Relaxed point defects in Nb5WOs2 (P-4m2)

Each is one defect in a periodic cell, named by the atoms that it adds and removes. Nearby atoms may have rearranged, and its site needn't be the most stable one. Unless it was free, the lattice is the bulk crystal's, which may come from another functional.

One interstitial O atom (Nb40OOs16W8), relaxed in r2SCAN with the lattice free:
65
Lattice="-0.0129 -0.0006 -10.2976 -10.2412 0.0061 5.1363 -0.0122 10.2497 -5.1481" pbc="T T T"
Nb -1.305 10.244 -14.169
Nb -5.141 8.975 -11.588
Os -2.578 10.244 -11.611
Nb -2.564 2.557 -10.298
Nb -7.702 7.711 -10.304
Nb -2.574 7.685 -10.3
Nb -3.831 5.131 -8.992
Nb -1.301 5.114 -9.025
Os -10.262 7.697 -9.014
Os -5.127 7.7 -8.995
Os -0.028 7.689 -9.003
Nb -6.42 10.249 -9.017
Nb -1.301 10.246 -9.016
Nb -8.979 10.252 -9.028
Os -5.052 2.482 -8.919
Nb -6.403 5.19 -8.893
W -2.56 2.561 -7.722
W -7.694 7.709 -7.733
W -2.576 7.686 -7.729
Nb -10.251 3.84 -6.454
Os -7.697 5.125 -6.458
Os -2.578 5.121 -6.458
Nb -10.258 6.417 -6.456
Nb -10.257 8.965 -6.454
Os -7.7 10.233 -6.473
Os -2.569 10.247 -6.462
Nb -5.129 1.277 -6.428
Nb -0.023 1.276 -6.438
Nb -5.124 3.831 -6.433
Nb -0.022 3.837 -6.439
Nb -5.121 6.423 -6.417
Nb -0.033 6.415 -6.449
Nb -5.131 8.963 -6.437
Nb -7.69 2.563 -5.181
Nb -2.567 2.555 -5.152
Nb -7.695 7.685 -5.163
Nb -2.569 7.685 -5.153
Nb -3.836 0.003 -3.869
Os -10.252 2.567 -3.857
Os -5.127 2.553 -3.853
Nb -8.979 5.135 -3.908
Nb -6.418 5.117 -3.886
Nb -3.841 5.113 -3.886
Nb -1.3 5.127 -3.869
Nb -8.978 10.23 -3.874
Nb -6.413 10.241 -3.871
Nb -3.837 10.234 -3.87
Os -0.005 2.558 -3.846
Os -5.137 7.681 -3.848
W -7.72 2.514 -2.649
W -2.544 2.548 -2.582
W -7.699 7.701 -2.588
W -2.567 7.683 -2.575
Os -7.795 5.247 -1.445
Nb -5.105 1.271 -1.293
Nb -5.034 3.832 -1.339
Os -2.552 5.127 -1.318
Nb -5.091 6.458 -1.32
Nb -10.253 8.971 -1.299
O -6.661 4.139 -0.242
Nb -7.722 2.479 -0.019
Nb -9.006 5.157 1.297
W -7.681 2.536 2.564
Os -7.68 0.006 3.826
Nb -10.238 1.288 3.844
